Relaxed crystal structures

La2CuInSe5 (Cmc21), relaxed in r2SCAN+rVV10:
{"group": "Cmc2_1", "cell": {"a": 4.104, "b": 17.419, "c": 12.126}, "sites": [["La", "4a", 0, 0.1125, 0], ["La", "4a", 0, 0.1206, 0.3841], ["In", "4a", 0, 0.19, 0.6856], ["Cu", "4a", 0, 0.5038, 0.2044], ["Se", "4a", 0, 0.0416, 0.6295], ["Se", "4a", 0, 0.2903, 0.0286], ["Se", "4a", 0, 0.2997, 0.3405], ["Se", "4a", 0, 0.3518, 0.6877], ["Se", "4a", 0, 0.5037, 0.901]]}

SrLuMgInSe5 (Cmc21), relaxed in r2SCAN+rVV10:
{"group": "Cmc2_1", "cell": {"a": 4.027, "b": 13.197, "c": 16.879}, "sites": [["Sr", "4a", 0, 0.5242, 0.25], ["Mg", "4a", 0, 0.0027, -0.0031], ["Lu", "4a", 0, 0.2766, 0.0985], ["In", "4a", 0, 0.2724, 0.3901], ["Se", "4a", 0, 0.1946, 0.2457], ["Se", "4a", 0, 0.3576, 0.5445], ["Se", "4a", 0, 0.3643, 0.9425], ["Se", "4a", 0, 0.0854, 0.6337], ["Se", "4a", 0, 0.0915, 0.8609]]}

AcMg2InSe5 (Cmc21), relaxed in r2SCAN+rVV10:
{"group": "Cmc2_1", "cell": {"a": 4.084, "b": 13.085, "c": 16.521}, "sites": [["Ac", "4a", 0, 0.5247, 0.25], ["Mg", "4a", 0, 0.0192, 0.0062], ["Mg", "4a", 0, 0.2842, 0.0969], ["In", "4a", 0, 0.2634, 0.3982], ["Se", "4a", 0, 0.1994, 0.245], ["Se", "4a", 0, 0.3506, 0.5497], ["Se", "4a", 0, 0.3684, 0.9422], ["Se", "4a", 0, 0.0856, 0.6356], ["Se", "4a", 0, 0.0924, 0.8625]]}

SrLaZnInSe5 (Cmc21), relaxed in r2SCAN+rVV10:
{"group": "Cmc2_1", "cell": {"a": 4.09, "b": 17.877, "c": 12.346}, "sites": [["La", "4a", 0, 0.1137, 0], ["Sr", "4a", 0, 0.1265, 0.394], ["In", "4a", 0, 0.2001, 0.6893], ["Zn", "4a", 0, 0.4926, 0.2277], ["Se", "4a", 0, 0.05, 0.6446], ["Se", "4a", 0, 0.2832, 0.0425], ["Se", "4a", 0, 0.299, 0.3427], ["Se", "4a", 0, 0.3647, 0.686], ["Se", "4a", 0, 0.5019, 0.9214]]}

La2AgInSe3S2 (Cmc21), relaxed in r2SCAN+rVV10:
{"group": "Cmc2_1", "cell": {"a": 4.117, "b": 17.191, "c": 12.15}, "sites": [["La", "4a", 0, 0.1035, 0], ["La", "4a", 0, 0.1225, 0.3886], ["In", "4a", 0, 0.1936, 0.6822], ["Ag", "4a", 0, 0.4853, 0.2139], ["S", "4a", 0, 0.052, 0.617], ["Se", "4a", 0, 0.2839, 0.0246], ["Se", "4a", 0, 0.3046, 0.3371], ["Se", "4a", 0, 0.3532, 0.6887], ["S", "4a", 0, 0.4982, 0.9142]]}

La2CuInSe3S2 (Cmc21), relaxed in r2SCAN+rVV10:
{"group": "Cmc2_1", "cell": {"a": 4.035, "b": 17.157, "c": 11.898}, "sites": [["La", "4a", 0, 0.1063, 0], ["La", "4a", 0, 0.1169, 0.3844], ["In", "4a", 0, 0.186, 0.6841], ["Cu", "4a", 0, 0.4979, 0.2078], ["S", "4a", 0, 0.04, 0.6332], ["Se", "4a", 0, 0.29, 0.0273], ["Se", "4a", 0, 0.3012, 0.3407], ["Se", "4a", 0, 0.3528, 0.6879], ["S", "4a", 0, 0.5027, 0.9006]]}
